Relaxed surfaces of C13O9H9K9 (P-1)

Miller indices refer to the conventional cell with roughly a = 44.0 Å, b = 5.5 Å, c = 4.2 Å, alpha = 103.8°, beta = 90.4°, gamma = 91.9°. A slab's termination, or an adsorbate's site, needn't be the most stable one. Unless it was free, the lattice is the bulk crystal's, which may come from another functional.

A (50-1) slab (130 C, 90 H, 90 K and 90 O atoms), relaxed in r2SCAN+rVV10 with the first 94 atoms held:
400
Lattice="5.5309 0 0 -1.4083 48.3864 0 0 0 34.7333" pbc="T T F"
C 3.177 8.575 15.343
O 0.427 34.778 15.274
H 4.196 43.657 15.273
H 1.873 45.711 15.286
C 4.096 48.275 15.329
H 2.017 13.502 15.388
O 2.836 41.02 15.392
O 2.701 14.156 15.595
H 3.52 41.674 15.599
C 2.361 46.601 15.644
C 1.442 6.901 15.658
H 3.665 9.465 15.701
H 1.341 11.519 15.713
O -0.42 20.398 15.712
K 1.295 28.698 15.796
C 5.15 5.274 15.899
K 2.987 34.947 15.879
O -0.626 43.335 15.85
H 0.977 22.092 15.984
C 3.301 3.675 16.117
C 2.167 8.02 16.137
K -0.259 14.495 16.144
O 3.816 29.017 16.244
H -0.264 31.485 16.203
C 1.443 2.084 16.336
O 1.671 22.708 16.257
C 0.365 6.364 16.408
H 0.27 20.179 16.354
K 0.282 37.247 16.403
K 1.927 43.454 16.531
C 5.148 0.443 16.584
C 4.057 4.758 16.633
H 4.548 29.509 16.639
K 2.557 16.808 16.657
K 4.232 23.062 16.774
H 4.231 40.147 16.821
C 2.201 3.162 16.85
O 2.868 10.795 16.946
O 0.432 31.327 16.856
O 2.846 37.598 16.933
K -0.737 45.763 17.03
C 2.179 46.955 16.972
C 0.349 1.565 17.074
H 3.534 38.233 17.178
O -0.418 16.957 17.279
K 1.518 25.341 17.323
C 1.776 8.647 17.352
K 2.99 31.532 17.41
C 2.733 48.226 17.381
O -0.605 39.916 17.454
H 0.975 18.64 17.555
C 0.036 6.922 17.66
K -0.286 11.11 17.703
C 2.329 9.918 17.762
O 1.663 19.276 17.8
O 1.641 46.078 17.787
C 3.716 5.325 17.883
H 0.278 16.726 17.912
O 4.076 25.546 17.878
K 0.276 33.811 17.959
C 1.859 3.729 18.101
C 0.768 8.044 18.149
H -0.039 27.364 18.094
K 1.952 40.066 18.076
K 2.582 13.419 18.202
C 0.021 2.123 18.325
K 4.227 19.626 18.331
C 4.474 6.403 18.398
H 4.238 36.694 18.379
H 4.772 25.389 18.53
O 0.692 27.856 18.489
O 2.838 34.165 18.476
C 3.75 0.467 18.597
C 2.616 4.812 18.616
K -0.764 42.378 18.589
H 3.532 34.782 18.749
C 0.767 3.213 18.834
O 5.135 13.538 18.883
K 1.521 21.926 18.855
K 3.214 28.175 18.938
O -0.602 36.475 19.021
H 3.167 45.354 19.02
H 0.844 47.409 19.033
C 4.475 1.586 19.075
C 2.148 10.272 19.09
H 0.988 15.199 19.135
O 1.807 42.717 19.138
O 1.672 15.854 19.341
H 2.491 43.371 19.345
C 0.413 8.599 19.404
H 2.636 11.162 19.447
C 1.332 48.298 19.39
H 0.312 13.217 19.46
O 4.081 22.095 19.459
K 1.626 42.54 7.334
H 2.361 31.512 7.561
H 4.359 5.641 7.664
H 4.342 10.881 7.69
C 3.021 3.99 7.832
C 3.687 5.061 8.29
C -0.12 44.45 8.312
C 1.455 2.044 8.373
H 3.492 19.665 8.414
O 2.352 32.049 8.358
H 1.363 39.465 8.43
O 4.312 11.429 8.48
C 2.122 3.205 8.586
O 1.367 40.385 8.719
C 5.519 0.046 8.799
K 1.572 11.569 8.774
H -0.276 25.134 8.816
K -0.402 32.081 8.838
C 4.075 44.287 8.845
H -0.412 35.137 8.923
K 2.4 26.076 8.953
H 2.396 28.954 8.979
O 3.38 43.268 9.04
C -0.023 45.677 8.962
C 0.508 1.343 9.056
O -0.385 26.05 9.093
H 1.696 14.557 9.309
O 3.476 20.086 9.277
K 2.353 34.391 9.307
K 4.169 40.749 9.28
C 2.54 46.65 9.298
O 4.995 7.353 9.351
C 3.888 45.696 9.419
K 4.426 13.757 9.506
C 2.997 48.002 9.513
C 3.564 5.462 9.649
C 1.069 46.467 9.554
K 0.725 20.272 9.77
O 2.406 28.531 9.845
O -0.524 34.666 9.757
K 1.804 7.876 9.881
C 1.851 3.724 9.95
O 1.556 13.943 10.039
C 4.318 6.587 10.141
K -0.365 28.352 10.239
H 0.883 36.191 10.179
C 0.081 2.039 10.271
K 3.5 22.473 10.344
O 1.54 36.869 10.384
C 3.814 0.403 10.549
C 2.614 4.811 10.468
H 3.001 15.49 10.551
C 0.812 3.154 10.734
O 3.723 16.104 10.733
C 0.56 47.222 10.69
K 4.404 10.009 10.76
O 0.498 22.607 10.901
K 2.414 30.921 10.862
K 4.119 37.064 10.929
C 3.996 45.8 10.908
C 4.515 1.54 11.006
H 1.754 24.212 11.028
O 1.462 10.313 11.123
H 0.837 33.77 11.133
K 0.725 16.466 11.233
K 1.4 39.302 11.226
O 2.457 24.839 11.26
O -0.539 31.127 11.291
H 2.563 44.29 11.322
C 1.297 48.293 11.257
H 3.015 12.957 11.352
H 0.426 42.097 11.393
C -0.6 46.748 11.418
C 4.168 6.889 11.499
H 2.157 10.891 11.471
K 3.535 18.75 11.544
H 1.211 22.304 11.484
H 0.144 31.767 11.542
K -0.469 25.115 11.747
C 2.345 5.301 11.787
O 1.479 33.397 11.752
O 3.999 39.608 11.75
C 3.192 45.064 11.76
H 4.777 7.676 11.912
C 0.509 3.698 12.026
O 3.596 12.538 12
H -0.865 40.278 11.98
O 0.587 18.955 12.129
C 4.186 2.106 12.265
C 3.135 6.37 12.296
K 2.391 27.323 12.263
O 0.341 41.817 12.313
H 1.908 20.59 12.42
K 4.094 33.611 12.37
C 2.356 0.482 12.506
K 0.736 12.921 12.468
C 1.292 4.755 12.561
O 2.593 21.238 12.641
H 0.786 30.065 12.599
C -0.853 47.215 12.746
C 4.972 3.165 12.789
H 1.266 18.722 12.779
O -0.536 27.545 12.839
K 3.049 41.959 12.831
K 1.385 35.842 12.911
C 3.12 1.56 13.023
H 0.116 28.225 13.07
C 3.166 45.301 13.149
K 3.578 15.18 13.187
H -0.218 38.646 13.16
K 0.276 44.326 13.169
O 4.085 9.007 13.266
K -0.396 21.593 13.332
O 1.44 29.791 13.26
C -0.104 48.313 13.27
O 3.961 36.091 13.426
C 2.817 6.943 13.578
C 3.716 46.567 13.576
K 0.974 9.47 13.663
O 0.634 15.39 13.678
H -0.897 36.753 13.651
K 2.235 23.792 13.785
K 4.038 30.05 13.822
O 0.408 38.326 13.827
C 1.018 5.269 13.859
H 1.978 17.045 13.885
C 3.436 8.175 14.034
O 2.702 44.386 13.962
C 4.687 3.684 14.083
O 2.646 17.707 14.116
H 0.814 26.489 14.144
C 2.832 2.084 14.309
H 1.321 15.095 14.294
O 4.745 24.022 14.273
K 1.309 32.273 14.326
C 1.788 6.36 14.376
K 3.633 11.637 14.446
K 3.003 38.538 14.416
C 1.021 0.448 14.554
C -0.059 4.737 14.618
H -0.025 24.494 14.635
K -0.294 17.974 14.685
H -0.269 35.095 14.678
C 3.611 3.147 14.838
O 1.471 26.214 14.802
O 3.88 32.556 14.841
K 0.27 40.816 14.835
C 3.364 47.159 14.837
C 1.771 1.537 15.066
O 0.677 11.887 15.111
H -0.945 33.16 15.116
K 2.529 20.27 15.185
K 4.087 26.529 15.34
K 0.422 30.344 19.393
K 1.979 36.603 19.548
H -0.077 23.713 19.617
O 3.832 44.986 19.622
C 4.146 6.95 19.667
C 2.306 5.34 19.895
C 1.145 9.714 19.896
K 4.239 16.057 19.898
O 0.629 24.317 19.892
O 3.038 30.659 19.931
K -0.728 38.899 20.049
C 0.445 3.75 20.116
H 4.777 21.779 20.056
H 4.533 32.38 20.098
C 4.896 8.039 20.179
K 1.505 18.335 20.317
K 0.876 45.236 20.287
C 4.129 2.127 20.357
C 3.085 6.403 20.425
K 3.2 24.6 20.407
H 3.188 41.779 20.439
O -0.236 32.851 20.46
H 3.694 30.384 20.589
O 1.863 39.167 20.617
C 2.48 0.312 20.699
C 1.23 4.803 20.651
O 1.807 12.487 20.771
H 2.53 39.828 20.849
C 4.899 3.218 20.874
O 4.101 18.547 20.906
K 0.471 26.823 20.911
K 2.273 33.081 20.949
H -0.125 20.12 21.083
O 3.875 41.483 21.056
K 3.535 47.404 21.07
C 3.1 1.544 21.156
C 0.792 10.307 21.157
O 0.547 20.782 21.307
K -0.627 35.28 21.401
C 4.612 8.56 21.463
O 3.069 27.082 21.473
K 0.931 41.694 21.546
O 0.423 47.866 21.467
C 1.343 11.573 21.584
K 4.233 12.548 21.564
H 4.726 18.227 21.573
C 2.797 6.927 21.711
H 4.393 28.649 21.663
K 3.123 21.031 21.823
C 0.945 5.322 21.944
K 1.46 14.914 21.902
O -0.486 29.328 21.894
C -0.169 9.658 21.987
H 3.242 38.152 21.954
H 3.723 26.808 22.134
O 1.916 35.635 22.093
C 4.625 3.732 22.172
C 3.561 8.005 22.228
H 2.601 36.283 22.313
K 3.773 43.952 22.265
C 2.782 2.117 22.437
O 4.168 15.056 22.42
K 0.414 23.262 22.363
C 1.731 6.381 22.469
K 2.117 29.55 22.47
O 3.922 37.918 22.604
C -0.123 4.789 22.707
O 0.913 44.335 22.734
H 1.139 0.81 22.821
H -0.157 16.595 22.754
C 3.572 3.186 22.946
C 1.316 11.809 22.973
O 0.509 17.266 22.983
O 3.029 23.476 22.981
K -0.553 31.758 22.986
C 1.748 1.597 23.234
H 4.365 25.106 23.192
H 3.298 34.57 23.249
K 0.973 38.123 23.19
C 5.109 10.125 23.315
H 4.083 14.776 23.34
H 2.352 45.982 23.263
H 1.945 12.583 23.411
O -0.484 25.747 23.442
H 1.494 43.916 23.381
C 3.211 8.58 23.477
K 3.108 17.571 23.507
O 2.052 32.035 23.473
K 3.784 40.407 23.5
H 3.672 23.104 23.6
O 3.047 46.56 23.61
C 1.402 6.946 23.727
H 2.755 32.662 23.705
C 0.513 11.073 23.825
K 0.389 19.809 23.804
O 4.01 34.267 23.833
K 2.094 25.953 23.872
C 5.105 5.333 23.999
C 3.949 9.651 24.043
O 0.786 40.77 24
K 0.104 46.864 23.973
C 2.103 8.084 24.184
H 1.507 41.383 24.182
C 3.303 3.676 24.266
O 2.969 20.004 24.349
K 1.009 34.401 24.39
C 0.305 6.448 24.462
K -0.657 28.521 24.494
C 1.598 1.9 24.592
H 3.626 20.682 24.554
O 2.952 42.93 24.694
C 4.066 4.763 24.783
K 4.113 0.611 24.852
O 2.102 28.342 24.888
O -0.499 22.208 24.976
K 3.784 36.602 24.964
C 2.353 3.025 25.084
C 1.511 8.872 25.22
C 3.439 10.406 25.179
K 0.083 43.116 25.227
C 0.62 11.177 25.314
O 0.922 1.133 25.382
C 1.968 10.223 25.435
K 2.156 22.483 25.426
H 2.813 42.316 25.424
K 0.339 16.124 25.453
O 1.032 36.787 25.456
O -0.638 30.823 25.64
C -0.122 7.144 25.677
O 1.129 13.605 25.693
C 4.531 11.197 25.771
H -0.611 21.736 25.811
H 2.113 27.919 25.754
K 2.108 30.798 25.78
C 0.398 8.44 25.934
C 0.433 12.586 25.889
K -0.62 24.792 25.895
H -0.746 31.739 25.917
O 3.141 16.488 26.014
K 2.937 45.304 25.959
C 3.795 5.282 26.147
H 3.145 17.408 26.303
H 1.016 37.208 26.32
O 0.196 45.444 26.253
C 2.23 3.426 26.443
C 4.462 6.443 26.36
C 4.629 12.424 26.421
O 2.156 24.825 26.376
C 2.896 4.497 26.901
H 0.167 45.993 27.043
H 1.557 2.846 27.069
H 2.147 25.361 27.173
K 2.882 14.333 27.4

A (10-1) slab (78 C, 54 H, 54 K and 54 O atoms), relaxed in r2SCAN+rVV10 with the first 100 atoms held:
240
Lattice="5.5309 0 0 2.7078 44.2142 0 0 0 29.682" pbc="T T F"
O 4.519 36.474 12.314
H 3.852 29.369 12.442
H 3.133 23.526 12.47
C 2.423 2.483 12.608
K 5.669 8.186 12.587
O 2.667 15.596 12.61
H 7.018 38.901 12.589
H 3.852 25.533 12.729
O 4.54 32.714 12.664
C 2.985 40.408 12.668
C 4.225 4.133 12.914
O 2.669 11.827 12.918
H 3.357 19.009 12.852
H 5.723 5.64 12.993
O 4.543 28.946 12.972
K 7.072 36.355 12.995
C 4.786 42.058 12.974
H 3.357 15.172 13.14
H 4.077 21.015 13.112
C 7.506 39.617 13.227
O 2.691 8.067 13.268
O 4.548 25.163 13.29
K 7.097 32.644 13.3
C 6.625 43.645 13.307
H 3.365 11.395 13.435
H 4.064 17.097 13.439
C 3.71 41.298 13.498
C 0.243 1.006 13.643
O 4.808 21.344 13.65
K 7.103 28.9 13.598
H 3.399 7.569 13.702
H 4.062 13.317 13.748
C 5.533 42.911 13.822
O 4.758 17.584 13.905
K 1.575 25.168 13.881
C 2.094 2.584 13.975
H 4.075 9.545 14.068
C 4.674 0.274 14.159
O 4.75 13.832 14.194
K 1.799 21.492 14.18
K 4.408 38.358 14.247
C 3.834 4.311 14.27
C 1.001 1.846 14.493
O 4.759 10.09 14.484
K 1.789 17.742 14.512
O 4.926 6.47 14.616
K 4.381 34.646 14.566
C 7.324 39.5 14.596
C 2.826 3.474 14.815
K 1.783 13.982 14.812
K 4.398 30.886 14.87
C 3.354 41.394 14.867
C 4.387 5.369 15.086
K 1.799 10.222 15.116
O 6.786 38.398 15.066
K 4.392 27.126 15.17
O 6.952 34.778 15.198
C 5.18 43.023 15.189
K 1.772 6.51 15.435
C 7.878 40.557 15.412
C 4.33 0.379 15.523
K 4.382 23.376 15.502
O 6.962 31.036 15.488
H 7.636 35.324 15.614
C 4.086 42.284 15.708
K 4.605 19.7 15.801
O 6.954 27.284 15.777
C 0.648 1.957 15.86
H 2.119 31.551 15.934
O 6.903 23.524 16.032
H 2.781 37.299 15.98
C 5.938 43.862 16.039
K 4.608 15.968 16.084
C 2.471 3.57 16.184
H 2.117 27.771 16.243
H 2.816 33.473 16.247
C 5.086 1.223 16.375
K 4.615 12.224 16.382
O 1.632 19.705 16.392
O 3.49 36.801 16.414
C 4.206 5.251 16.455
H 2.823 29.696 16.542
H 2.104 23.853 16.57
C 1.394 2.81 16.708
K 4.64 8.513 16.687
O 1.638 15.923 16.71
H 5.989 39.228 16.689
H 2.823 25.86 16.83
O 3.511 33.041 16.764
C 7.487 40.735 16.768
C 3.196 4.46 17.014
O 1.64 12.154 17.018
H 2.328 19.336 16.953
H 4.694 5.967 17.093
O 3.514 29.273 17.072
K 6.043 36.682 17.095
C 3.757 42.385 17.074
H 2.328 15.499 17.24
H 3.048 21.342 17.212
O 1.662 8.394 17.368
H 5.009 35.709 7.937
H 5.447 31.899 8.262
H 6.722 40.492 8.495
H 5.43 28.116 8.581
O 4.997 36.351 8.654
H 5.316 24.34 8.868
K 1.973 4.431 9.004
O 5.45 32.544 8.976
K 2.252 36.342 8.973
C 2.664 42.034 9.047
H 5.423 20.559 9.143
C 7.553 40.736 9.15
O 5.444 28.76 9.295
C 4.799 43.251 9.268
C 7.532 43.27 9.293
H 5.581 16.82 9.4
K 2.667 32.492 9.443
C 4.034 42.047 9.423
O 5.301 24.983 9.584
C 1.433 0.222 9.704
H 5.571 13.012 9.69
H 5.573 9.586 9.78
K 2.674 28.705 9.757
K 4.978 38.54 9.768
C 6.165 43.137 9.753
O 5.415 21.149 9.903
C 0.065 0.014 10.02
C 3.248 1.978 9.958
K 2.553 24.963 10.027
C 4.897 3.901 10.213
O 5.587 17.371 10.188
C 7.901 39.872 10.196
O 7.505 38.638 10.315
C 2.136 1.331 10.422
O 0.555 5.979 10.418
K 2.662 21.171 10.376
O 5.578 13.596 10.454
K 2.818 17.383 10.622
K 5.367 34.457 10.556
C 3.934 3.016 10.682
O 5.557 9.891 10.691
C 4.187 41.39 10.717
C 5.408 5.021 10.932
K 2.816 13.568 10.881
K 5.468 30.649 10.917
O 2.421 34.594 11.108
C 6.092 42.879 11.111
K 2.818 9.67 11.171
K 5.426 26.864 11.233
C 3.23 40.489 11.229
C 5.244 0.214 11.394
O 2.523 30.74 11.489
H 3.148 35.08 11.523
K 5.356 23.083 11.56
C 5.046 42.076 11.612
H 3.947 36.944 11.698
C 1.657 1.637 11.751
K 5.59 19.328 11.834
O 2.486 26.967 11.784
H 3.217 31.249 11.936
C 6.953 43.607 11.949
O 2.361 23.209 11.989
C 3.53 3.186 12.09
K 5.62 15.552 12.084
H 3.86 33.19 12.169
C 0.532 0.97 12.26
C 5.195 4.948 12.342
H 3.185 27.448 12.251
K 5.624 11.823 12.373
O 2.635 19.406 12.351
O 3.546 25.462 17.331
K 6.087 33.045 17.309
C 6.517 39.92 17.34
H 2.996 17.42 17.431
C 5.649 43.898 17.422
H 2.32 11.678 17.513
K 6.092 29.316 17.598
C 2.651 41.682 17.592
C 4.759 1.261 17.733
H 2.964 13.619 17.746
O 3.82 21.659 17.693
K 6.121 25.54 17.848
O 3.695 17.901 17.898
C 4.523 43.231 17.931
H 2.233 7.924 17.984
C 1.135 2.792 18.07
K 6.356 21.785 18.122
H 3.032 9.788 18.159
O 3.658 14.128 18.193
C 3.76 0.44 18.288
K 6.285 18.004 18.449
C 2.951 4.379 18.453
K 3.362 35.198 18.511
C 5.62 1.989 18.571
O 3.759 10.274 18.574
K 6.244 14.219 18.765
K 3.365 31.3 18.801
C 6.303 39.847 18.75
C 1.994 3.478 18.965
O 6.155 34.977 18.991
C 7.778 41.852 19.001
K 0.813 10.411 19.126
K 3.363 27.485 19.06
O 6.134 31.272 19.228
K 3.519 23.697 19.307
O 5.626 38.889 19.264
C 4.044 43.537 19.26
O 4.207 6.23 19.367
C 3.811 4.997 19.486
O 6.124 27.498 19.494
C 6.815 40.967 19.469
C 3.408 0.64 19.662
K 3.627 19.905 19.655
C 2.933 42.89 19.724
O 6.296 23.719 19.779
C 5.547 1.731 19.929
K 1.203 6.328 19.914
K 3.507 16.164 19.926
H 6.138 35.282 19.902
C 2.04 0.432 19.978
H 6.14 31.857 19.992
O 6.41 19.885 20.098
K 3.514 12.376 20.239
C 2.147 2.821 20.259
H 6.131 28.048 20.283
C 1.382 1.617 20.414
C 4.18 1.598 20.389
O 6.268 16.108 20.387
C 4.158 4.132 20.532
H 6.289 24.309 20.539
C 3.517 2.834 20.635
K 3.929 8.526 20.709
O 6.262 12.324 20.706
K 4.208 40.437 20.678
H 6.395 20.528 20.814
O 1.184 8.517 21.028
H 6.281 16.752 21.101
H 4.99 4.377 21.187
H 6.264 12.969 21.42
H 1.172 9.159 21.745
